Relaxed structures: Fm-3m Al(111) on R-3m Bi2Te2Se(0001)

7 cells of Al(111) on 3 of Bi2Te2Se(0001), with [2-31] along [10-10]; the film is strained by +0.2% and +0.2% in the plane and +0.0% along its normal. The learned potential PET-MAD placed the film on the substrate, for up to three pairs of terminations. DFT then relaxed up to 6 Å on each side of the interface, with the rest of the substrate held and the rest of the film rigid, and the same atoms of each slab alone.

The interface (Al42Bi18Se9Te18), relaxed in r2SCAN+rVV10:
87
Lattice="0 7.4588 0 -6.4595 -3.7294 0 0 0 56" pbc="T T F"
Te -6.451 -3.725 6.949
Te -4.298 0.005 6.949
Te -2.145 3.734 6.949
Bi -4.3 -2.481 8.704
Bi -6.453 1.248 8.704
Bi -2.147 1.248 8.704
Se -6.455 -1.24 10.555
Se -2.148 -1.24 10.555
Se -4.302 2.49 10.555
Bi -4.306 0 12.392
Bi 0 0 12.392
Bi -2.153 3.729 12.392
Te -4.306 -2.486 14.151
Te -2.153 1.243 14.151
Te 0 4.973 14.151
Te -2.153 -1.243 17.255
Te -4.306 2.486 17.255
Te 0 2.486 17.255
Bi -4.306 0 19.014
Bi 0 0 19.014
Bi -2.153 3.729 19.014
Se -4.306 -2.486 20.86
Se -2.153 1.243 20.86
Se 0 4.973 20.86
Bi -2.153 -1.243 22.707
Bi -4.306 2.486 22.707
Bi 0 2.486 22.707
Te -4.306 0 24.466
Te 0 0 24.466
Te -2.153 3.729 24.466
Te -4.306 -2.486 27.57
Te -2.153 1.243 27.57
Te 0 4.972 27.57
Bi -2.153 -1.243 29.329
Bi -4.306 2.486 29.329
Bi 0 2.486 29.329
Se -4.303 0.02 31.174
Se -6.45 3.718 31.173
Se -2.169 3.726 31.174
Bi -4.314 -2.434 32.975
Bi -2.106 1.224 32.978
Bi -0.04 4.941 32.978
Te -4.307 2.49 34.692
Te -2.156 -1.241 34.828
Te -0.001 2.489 34.864
Al -4.303 2.495 37.595
Al -6.146 -2.854 37.704
Al -5.215 -0.163 37.704
Al -2.459 0.379 37.699
Al -1.553 3.034 37.702
Al -3.397 5.155 37.696
Al -0.602 5.681 37.694
Al -4.926 -1.783 40.027
Al -4.005 0.885 40.021
Al -1.241 1.413 40.026
Al -5.847 3.008 40.021
Al -3.092 3.539 40.017
Al -0.32 4.079 40.028
Al -2.161 6.207 40.011
Al -3.706 -0.733 42.346
Al -0.937 -0.201 42.346
Al -5.551 1.398 42.346
Al -2.783 1.93 42.346
Al -0.015 2.463 42.346
Al -4.629 4.061 42.346
Al -1.86 4.594 42.346
Al -6.167 -2.865 44.642
Al -5.244 -0.201 44.642
Al -2.475 0.332 44.642
Al -4.321 2.463 44.642
Al -1.553 2.996 44.642
Al -3.398 5.127 44.642
Al -0.63 5.66 44.642
Al -4.934 -1.802 46.934
Al -4.011 0.862 46.934
Al -1.243 1.395 46.934
Al -5.857 2.993 46.934
Al -3.088 3.526 46.934
Al -0.32 4.059 46.934
Al -2.166 6.19 46.934
Al -3.699 -0.733 49.249
Al -0.931 -0.201 49.249
Al -5.545 1.398 49.249
Al -2.776 1.93 49.249
Al -0.008 2.463 49.249
Al -4.622 4.061 49.249
Al -1.853 4.594 49.249

The strained slab of Fm-3m Al(111) alone (Al42), relaxed in r2SCAN+rVV10:
42
Lattice="0 7.4588 0 -6.4595 -3.7294 0 0 0 25.6" pbc="T T F"
Al -6.139 -2.818 7.008
Al -5.217 -0.154 7.008
Al -2.448 0.379 7.008
Al -4.294 2.51 7.008
Al -1.525 3.042 7.008
Al -3.371 5.173 7.008
Al -0.603 5.706 7.008
Al -4.926 -1.764 9.336
Al -2.158 -1.232 9.336
Al -4.003 0.9 9.336
Al -1.235 1.432 9.336
Al -5.849 3.03 9.336
Al -3.081 3.563 9.336
Al -0.312 4.096 9.336
Al -3.695 -0.704 11.653
Al -0.927 -0.171 11.653
Al -5.541 1.427 11.653
Al -2.773 1.96 11.653
Al -0.004 2.493 11.653
Al -4.618 4.091 11.653
Al -1.85 4.624 11.653
Al -6.156 -2.835 13.948
Al -5.234 -0.171 13.948
Al -2.465 0.362 13.948
Al -4.311 2.493 13.948
Al -1.542 3.026 13.948
Al -3.388 5.157 13.948
Al -0.62 5.689 13.948
Al -4.924 -1.772 16.24
Al -2.155 -1.239 16.24
Al -4.001 0.892 16.24
Al -1.233 1.425 16.24
Al -5.846 3.023 16.24
Al -3.078 3.556 16.24
Al -0.31 4.089 16.24
Al -6.457 -1.236 18.555
Al -3.689 -0.704 18.555
Al -0.92 -0.171 18.555
Al -5.534 1.427 18.555
Al -2.766 1.96 18.555
Al -4.612 4.091 18.555
Al -1.843 4.624 18.555
